Relaxed surfaces of AgZr6Bi6S19Cl5 (P21/m)

Miller indices refer to the conventional cell with roughly a = 13.0 Å, b = 11.4 Å, c = 12.3 Å, beta = 89.2°. A slab's termination, or an adsorbate's site, needn't be the most stable one. Unless it was free, the lattice is the bulk crystal's, which may come from another functional.

A (100) slab (2 Ag, 12 Bi, 10 Cl, 38 S and 12 Zr atoms), relaxed in r2SCAN+rVV10 with the first 30 atoms held:
74
Lattice="11.4117 0 0 0 12.584 0 0 0 27.965" pbc="T T F"
Zr 6.628 1.42 11.949
Zr 10.49 1.42 11.949
S 2.853 5.78 11.972
Cl 6.709 5.964 12.254
Cl 10.409 5.964 12.254
Ag 2.853 8.172 12.303
S 0.993 12.331 12.289
S 4.712 12.331 12.289
S 8.559 12.29 12.313
Bi 1.014 4.475 13.258
Bi 4.692 4.475 13.258
Bi 8.559 4.182 13.515
S 0.959 8.873 13.977
S 4.747 8.873 13.977
S 8.559 8.879 13.959
S 2.853 2.532 14.095
S 6.664 2.388 14.166
S 10.454 2.388 14.166
Bi 6.683 10.73 14.688
Bi 10.434 10.73 14.688
Bi 2.853 10.828 14.817
S 2.853 6.169 15.724
S 6.669 6.181 15.75
S 10.449 6.181 15.75
Cl 8.559 12.304 15.872
Cl 0.948 12.367 15.879
Cl 4.758 12.367 15.879
Zr 0.947 7.872 16.243
Zr 4.759 7.872 16.243
Zr 8.559 7.902 16.246
S 8.559 10.524 7.482
S 1.005 10.635 7.461
S 4.701 10.635 7.461
Bi 6.686 8.617 8.206
Bi 10.432 8.617 8.206
Bi 2.853 8.797 8.167
S 8.559 6.775 8.308
Cl 0.969 6.896 9.056
Cl 4.737 6.896 9.056
S 2.853 0.604 9.385
S 6.694 0.587 9.413
S 10.423 0.587 9.413
Zr 0.909 11.557 9.714
Zr 4.797 11.557 9.714
Zr 8.559 11.438 9.761
Ag 8.559 5.388 10.223
S 6.641 9.806 10.509
S 10.477 9.806 10.509
S 2.853 9.871 10.495
S 0.88 3.058 11.082
S 4.825 3.058 11.082
S 8.559 3.067 11.165
Zr 2.853 1.549 11.832
S 2.853 9.462 17.035
S 6.647 9.483 16.99
S 10.47 9.483 16.99
S 0.942 3.576 17.341
S 4.763 3.576 17.341
S 8.559 3.583 17.354
Zr 2.853 5.212 18.175
Zr 6.657 5.237 18.195
Zr 10.46 5.237 18.195
S 0.96 6.861 18.668
S 4.746 6.861 18.668
S 8.559 6.875 18.676
Cl 2.853 0.529 18.847
Cl 6.668 0.534 18.831
Cl 10.449 0.534 18.831
Bi 0.947 2.364 19.587
Bi 4.759 2.364 19.587
Bi 8.559 2.367 19.598
S 2.853 4.157 20.426
S 6.654 4.165 20.44
S 10.463 4.165 20.44

A (101) slab (4 Ag, 24 Bi, 20 Cl, 76 S and 24 Zr atoms), relaxed in r2SCAN+rVV10:
148
Lattice="11.4117 0 0 0 17.8055 0 0 0 34.3122" pbc="T T F"
S 8.559 13.749 7.958
Cl 1.096 13.713 8.15
Cl 4.61 13.713 8.15
Bi 6.737 15.486 8.289
Bi 10.38 15.486 8.289
Bi 2.853 16.237 8.334
S 8.559 17.529 8.758
S 0.921 0.097 8.879
S 4.785 0.097 8.879
Cl 6.657 3.32 9.279
Cl 10.461 3.32 9.279
Cl 2.853 3.359 9.331
Ag 2.853 12.921 10.093
S 0.944 6.196 10.499
S 4.762 6.196 10.499
S 8.559 6.249 10.467
S 2.853 15.505 10.78
S 6.596 15.374 10.859
S 10.521 15.374 10.859
Bi 8.559 3.746 11.141
S 2.853 9.237 11.122
S 6.668 9.247 11.138
S 10.45 9.247 11.138
Zr 8.559 17.069 11.178
Zr 0.924 17.228 11.231
Zr 4.781 17.228 11.231
Bi 0.975 3.716 11.296
Bi 4.731 3.716 11.296
S 1.001 12.414 11.904
S 4.705 12.414 11.904
S 8.559 12.447 11.916
S 6.711 0.877 12.037
S 10.406 0.877 12.037
S 2.853 0.935 12.066
Zr 2.853 6.832 12.145
Zr 6.657 6.858 12.144
Zr 10.46 6.858 12.144
Zr 0.949 10.05 12.654
Zr 4.757 10.05 12.654
Zr 8.559 10.08 12.68
S 2.853 4.512 13.098
S 6.673 4.538 13.088
S 10.445 4.538 13.088
S 0.995 16.109 13.639
S 4.711 16.109 13.639
S 8.559 16.057 13.612
S 0.956 7.653 13.715
S 4.75 7.653 13.715
S 8.559 7.653 13.736
Bi 6.675 13.132 13.764
Bi 10.443 13.132 13.764
Bi 2.853 13.087 13.942
S 2.853 10.544 14.407
S 6.643 10.611 14.378
S 10.475 10.611 14.378
Zr 6.632 17.544 14.543
Zr 10.485 17.544 14.543
Zr 2.853 17.699 14.581
Ag 8.559 3.926 14.812
S 0.884 1.523 15.018
S 4.821 1.523 15.018
S 8.559 1.442 15.073
Cl 8.559 13.31 15.721
Cl 0.939 13.329 15.797
Cl 4.767 13.329 15.797
Cl 1.006 5.468 16.434
Cl 4.7 5.468 16.434
S 8.559 5.403 16.732
Bi 6.717 7.235 16.717
Bi 10.4 7.235 16.717
Bi 2.853 7.637 16.74
S 6.67 16.695 16.794
S 10.448 16.695 16.794
S 2.853 16.865 16.849
S 8.559 9.222 17.463
S 0.964 9.392 17.518
S 4.742 9.392 17.518
Bi 8.559 0.645 17.573
Bi 1.012 1.047 17.595
Bi 4.694 1.047 17.595
S 2.853 2.878 17.58
Cl 6.712 2.814 17.878
Cl 10.406 2.814 17.878
Cl 6.645 12.758 18.515
Cl 10.473 12.758 18.515
Cl 2.853 12.776 18.591
S 2.853 6.84 19.239
S 6.59 6.759 19.294
S 10.527 6.759 19.294
Ag 2.853 4.356 19.5
Zr 8.559 8.387 19.732
Zr 0.926 8.543 19.77
Zr 4.779 8.543 19.77
S 0.937 15.476 19.934
S 4.769 15.476 19.934
S 8.559 15.543 19.905
Bi 8.559 13 20.371
Bi 0.969 12.955 20.548
Bi 4.737 12.955 20.548
S 2.853 0.628 20.577
S 6.662 0.629 20.597
S 10.456 0.629 20.597
S 2.853 10.03 20.701
S 6.7 9.978 20.673
S 10.417 9.978 20.673
S 0.967 3.743 21.224
S 4.739 3.743 21.224
S 8.559 3.769 21.214
Zr 2.853 16.007 21.632
Zr 6.655 16.037 21.658
Zr 10.463 16.037 21.658
Zr 0.951 1.424 22.168
Zr 4.754 1.424 22.168
Zr 8.559 1.449 22.167
S 8.559 7.346 22.246
S 1.006 7.404 22.275
S 4.7 7.404 22.275
S 2.853 13.64 22.396
S 6.707 13.673 22.408
S 10.411 13.673 22.408
Bi 6.681 4.565 23.016
Bi 10.436 4.565 23.016
Zr 6.63 8.859 23.081
Zr 10.487 8.859 23.081
Zr 2.853 9.018 23.134
Bi 2.853 4.535 23.171
S 0.962 16.84 23.174
S 4.744 16.84 23.174
S 8.559 16.85 23.19
S 8.559 10.582 23.533
S 0.89 10.713 23.453
S 4.815 10.713 23.453
S 2.853 2.032 23.845
S 6.65 2.085 23.813
S 10.468 2.085 23.813
Ag 8.559 13.166 24.219
Cl 8.559 4.923 24.981
Cl 0.951 4.961 25.033
Cl 4.755 4.961 25.033
S 6.627 8.184 25.433
S 10.49 8.184 25.433
S 2.853 8.557 25.554
Bi 8.559 9.85 25.978
Bi 1.031 10.601 26.023
Bi 4.675 10.601 26.023
Cl 6.802 12.373 26.162
Cl 10.316 12.373 26.162
S 2.853 12.338 26.354

A (011) slab (4 Ag, 24 Bi, 20 Cl, 76 S and 24 Zr atoms), relaxed in r2SCAN+rVV10 with the first 65 atoms held:
148
Lattice="12.7586 0 0 -0.1608 16.987 0 0 0 31.8206" pbc="T T F"
S 3.076 16.31 12.102
S 9.683 6.689 13.125
Bi 10.44 0.835 13.213
S 9.467 15.14 13.163
Bi 8.93 9.312 13.277
S 7.926 3.404 13.553
Cl 7.718 11.807 13.614
S 11.308 11.845 13.641
Cl 11.424 3.303 13.698
Zr 7.408 5.943 13.801
Zr 11.7 14.432 13.805
S 6.282 0.189 13.898
S 0.276 8.771 13.888
Zr 1.132 11.198 14.131
Zr 5.508 2.643 14.22
S 6.638 8.391 14.162
S 12.483 16.867 14.249
S 1.21 5.433 14.263
S 1.473 13.768 14.407
Cl 5.033 13.792 14.386
S 4.967 5.181 14.492
Bi 2.48 7.648 14.738
Bi 3.829 16.206 14.728
S 3.361 10.527 14.789
S 3.255 1.889 14.921
Ag 1.572 3.665 15.867
S 9.665 9.245 15.953
Bi 8.8 11.957 16.05
S 9.558 0.605 16.084
Bi 10.186 3.214 16.276
Cl 11.424 5.788 16.439
S 7.926 5.943 16.353
S 11.308 14.343 16.396
Cl 7.718 14.367 16.436
Zr 7.411 8.474 16.635
S 0.375 11.296 16.649
S 6.329 2.754 16.693
Zr 11.627 16.872 16.688
S 12.545 2.382 17.031
Zr 5.508 5.205 17.044
S 6.59 10.924 16.987
Zr 1.132 13.793 16.992
Cl 1.495 7.89 17.241
Cl 5.04 16.298 17.244
S 4.994 7.735 17.327
S 1.45 16.322 17.284
Bi 2.733 10.464 17.404
Bi 4.12 1.721 17.63
S 3.361 13.073 17.596
S 3.255 4.434 17.727
Ag 11.347 10.014 17.812
S 9.665 11.789 18.759
S 9.558 3.151 18.891
Bi 10.44 6.031 18.942
Bi 8.93 14.459 18.952
S 7.953 8.497 19.187
Cl 7.726 16.873 19.294
S 11.285 16.897 19.273
S 11.709 8.245 19.416
S 0.276 13.798 19.431
Zr 11.788 2.48 19.549
S 6.282 5.287 19.518
Zr 7.411 11.035 19.46
Zr 5.511 7.735 19.879
Zr 1.058 16.233 19.875
S 9.484 1.529 7.176
S 9.386 9.74 7.614
Bi 9.037 4.047 7.786
S 11.26 6.809 7.929
S 7.753 15.412 7.852
S 0.135 3.794 7.95
Cl 7.688 6.555 8.01
Bi 9.736 12.233 8.031
S 6.332 12.346 7.987
Cl 11.258 15.027 7.976
Cl 1.256 0.409 8.176
Cl 5.173 8.747 8.436
Zr 7.576 0.727 8.528
Ag 11.564 1.519 8.539
S 6.68 3.21 8.542
Zr 11.534 9.167 8.586
S 12.267 11.655 8.559
Bi 2.287 2.751 8.744
Bi 4.314 11.048 8.781
S 5.113 0.122 8.94
Zr 0.759 6.079 8.857
S 1.31 8.622 8.886
Zr 5.64 14.563 8.913
S 3.094 5.426 9.073
S 3.282 13.886 9.191
S 9.716 4.112 10.295
Bi 8.888 6.82 10.382
Bi 10.329 15.393 10.402
S 9.334 12.437 10.556
Cl 7.699 9.198 10.847
S 11.629 0.652 10.887
S 8.012 0.871 10.936
Zr 7.379 3.453 11.019
S 11.239 9.26 11.02
Zr 11.675 11.887 11.068
Cl 1.543 2.597 11.204
S 0.179 6.153 11.226
S 6.614 5.843 11.332
Cl 4.963 11.109 11.269
S 12.513 14.255 11.342
S 6.203 14.637 11.289
Zr 1.091 8.653 11.445
Zr 5.464 0.155 11.476
S 1.458 11.175 11.59
S 4.987 2.656 11.684
Bi 3.776 13.701 11.786
Bi 2.533 5.235 11.963
S 3.313 7.817 12.041
S -0.001 4.91 19.518
S 6.527 13.5 19.547
S 1.689 1.821 19.859
S 4.891 10.293 19.946
Cl 1.458 10.394 19.974
Cl 5.236 1.887 20.059
Bi 4.051 4.326 20.533
S 3.163 7.01 20.477
S 3.391 15.571 20.466
Bi 2.443 12.898 20.632
S 9.872 5.762 21.637
S 9.461 14.289 21.578
Bi 8.609 0.131 21.82
Bi 10.756 8.455 21.813
Zr 12.242 5.159 21.912
Zr 7.12 13.641 21.926
S 7.774 11.066 21.959
S 11.637 2.617 22.061
Cl 7.798 2.451 22.227
Zr 1.439 2.006 22.312
Cl 11.561 10.937 22.323
S 0.409 16.531 22.34
S 6.106 7.971 22.359
Zr 5.31 10.473 22.358
S 6.453 15.894 22.739
S 1.718 4.405 22.85
Cl 5.208 4.663 22.864
S 0.072 7.395 22.852
Ag 1.251 10.694 22.881
S 1.448 13.268 22.901
Bi 3.663 7.157 23.008
S 5.002 12.791 23.021
Bi 2.827 15.728 22.997
S 3.481 1.364 23.316
S 3.33 9.68 23.618
